Relaxed surfaces of SmNi2As2 (I4/mmm)

Miller indices refer to the conventional cell with roughly a = 4.0 Å, c = 9.9 Å. A slab's termination, or an adsorbate's site, needn't be the most stable one. Unless it was free, the lattice is the bulk crystal's, which may come from another functional.

A (103) slab (12 As, 12 Ni and 6 Sm atoms), relaxed in r2SCAN:
30
Lattice="4.0526 0 0 -2.0263 7.842 0 0 0 29.5412" pbc="T T F"
As -0.002 6.954 8.093
Ni 2.025 1.49 8.181
As -0.002 2.483 8.259
Sm 2.025 4.777 8.532
Ni -0.002 0.09 8.735
Ni -0.001 6.176 10.419
As -0.001 3.859 10.68
Sm 2.026 1.529 10.91
As 2.026 7.079 11.014
Ni 2.025 4.744 11.512
Ni 0.001 3.055 12.904
As 0 0.739 13.272
Sm 0 6.267 13.5
As 2.027 3.901 13.715
Ni 2.027 1.584 14.032
Ni 2.026 7.793 15.509
As 2.026 5.477 15.826
Sm 0 3.11 16.041
As 2.026 0.796 16.27
Ni -0.001 6.322 16.637
Ni 2.028 4.634 18.03
As 2.027 2.298 18.528
Sm 0 0.006 18.631
As 0.001 5.519 18.861
Ni 0.001 3.202 19.123
Ni 2.028 1.446 20.807
Sm 2.028 4.601 21.009
As 0.002 6.894 21.282
Ni 0.002 0.046 21.361
As 0.002 2.423 21.448

A (001) slab (12 As, 12 Ni and 6 Sm atoms), relaxed in r2SCAN:
30
Lattice="4.0526 0 0 0 8.1052 0 0 0 30.3224" pbc="T T F"
Sm 0 0.005 8.149
As 2.026 2.027 8.929
As 2.026 6.094 8.93
Ni 0 2.033 10.193
Ni 2.026 4.059 10.152
Ni 0 6.083 10.195
Ni 2.026 0.009 10.298
As 0 4.059 11.339
As 0 0.004 11.397
Sm 2.026 2.041 12.657
Sm 2.026 6.072 12.672
As 0 4.046 13.964
As 0 8.1 14.017
Ni 2.026 0.024 15.152
Ni 0 2.035 15.16
Ni 2.026 4.044 15.162
Ni 0 6.055 15.17
As 2.026 6.084 16.305
As 2.026 2.033 16.358
Sm 0 0.007 17.65
Sm 0 4.038 17.666
As 2.026 6.075 18.926
As 2.026 2.02 18.983
Ni 0 6.069 20.024
Ni 2.026 4.046 20.129
Ni 2.026 8.101 20.128
Ni 0 2.02 20.17
As 0 4.052 21.393
As 0 8.09 21.393
Sm 2.026 6.074 22.173

A (105) slab (24 As, 24 Ni and 12 Sm atoms), relaxed in r2SCAN:
60
Lattice="8.1052 0 0 -2.0263 11.2779 0 0 0 26.1413" pbc="T T F"
Sm 0 0.283 8.05
As 2.042 2.33 8.146
As 6.06 2.329 8.146
Ni 2.031 4.594 8.702
Ni 6.072 4.592 8.694
Ni -0.002 3.112 9.049
Ni 4.051 3.137 8.983
As -0.003 5.517 8.953
As 4.054 5.542 8.953
As 0.008 9.92 9.51
As 4.048 9.918 9.523
Sm 2.027 7.661 9.665
Sm 6.076 7.671 9.679
Ni 2.015 0.888 10.078
Ni 6.091 0.889 10.074
Ni 2.028 10.499 10.718
Ni 6.079 10.534 10.81
As 4.052 1.642 10.864
As 0.001 1.64 10.959
Sm 6.075 3.969 11.348
Sm 2.029 3.976 11.356
As 0.007 6.5 11.549
As 4.04 6.47 11.572
Ni 0.021 8.929 11.642
Ni 4.028 8.903 11.649
Ni 6.079 6.788 12.654
Ni 2.019 6.895 12.662
As 6.079 9.168 12.728
As 2.025 9.291 12.774
Sm 2.025 0.361 13.073
Sm 6.08 0.351 13.068
As 4.054 2.699 13.368
As 0 2.821 13.413
Ni 4.06 5.095 13.479
Ni 0 5.202 13.488
Ni 2.051 3.087 14.493
Ni 6.057 3.061 14.499
As 2.038 5.52 14.57
As 6.072 5.49 14.593
Sm 0.004 8.02 14.794
Sm 4.05 8.014 14.786
As 6.078 10.35 15.182
Ni 0 1.455 15.331
As 2.027 10.348 15.277
Ni 4.051 1.491 15.424
Ni -0.012 11.101 16.067
Ni 4.064 11.102 16.064
Sm 0.003 4.319 16.462
Sm 4.052 4.329 16.476
As 2.031 2.072 16.619
As 6.071 2.07 16.631
Ni 6.081 8.878 17.092
As 2.025 6.447 17.188
As 6.082 6.473 17.188
Ni 2.028 8.853 17.158
Ni 0.007 7.398 17.447
Ni 4.048 7.396 17.44
As 0.019 9.661 17.995
As 4.037 9.66 17.995
Sm 0 0.429 18.092

A (102) slab (14 As, 14 Ni and 7 Sm atoms), relaxed in r2SCAN:
35
Lattice="4.0526 0 0 0 12.8011 0 0 0 26.3544" pbc="T T F"
As 0 4.812 7.745
Sm 2.026 2.567 8.623
Ni 2.026 5.424 8.609
As 0 0.279 8.886
Ni 2.026 12.085 9.008
As 2.026 9.732 9.166
Ni 0 10.783 9.817
Sm 0 7.617 9.946
Ni 0 4.452 10.095
As 0 2.196 10.893
As 2.026 5.318 10.86
Ni 2.026 9.598 11.529
Ni 2.026 3.094 11.643
Sm 2.026 12.779 11.667
As 0 10.516 12.205
As 2.026 7.44 12.398
Ni 0 8.343 13.113
Ni 0 1.863 13.241
Sm 0 5.103 13.177
As 2.026 2.766 13.956
As 0 12.491 14.15
Ni 2.026 7.112 14.712
Sm 2.026 10.228 14.687
Ni 2.026 0.609 14.826
As 2.026 4.889 15.494
As 0 8.011 15.461
Ni 0 5.754 16.26
Sm 0 2.589 16.408
Ni 0 12.224 16.537
As 2.026 0.474 17.188
Ni 2.026 10.922 17.347
As 0 9.927 17.469
Ni 2.026 4.782 17.745
Sm 2.026 7.639 17.732
As 0 5.395 18.609
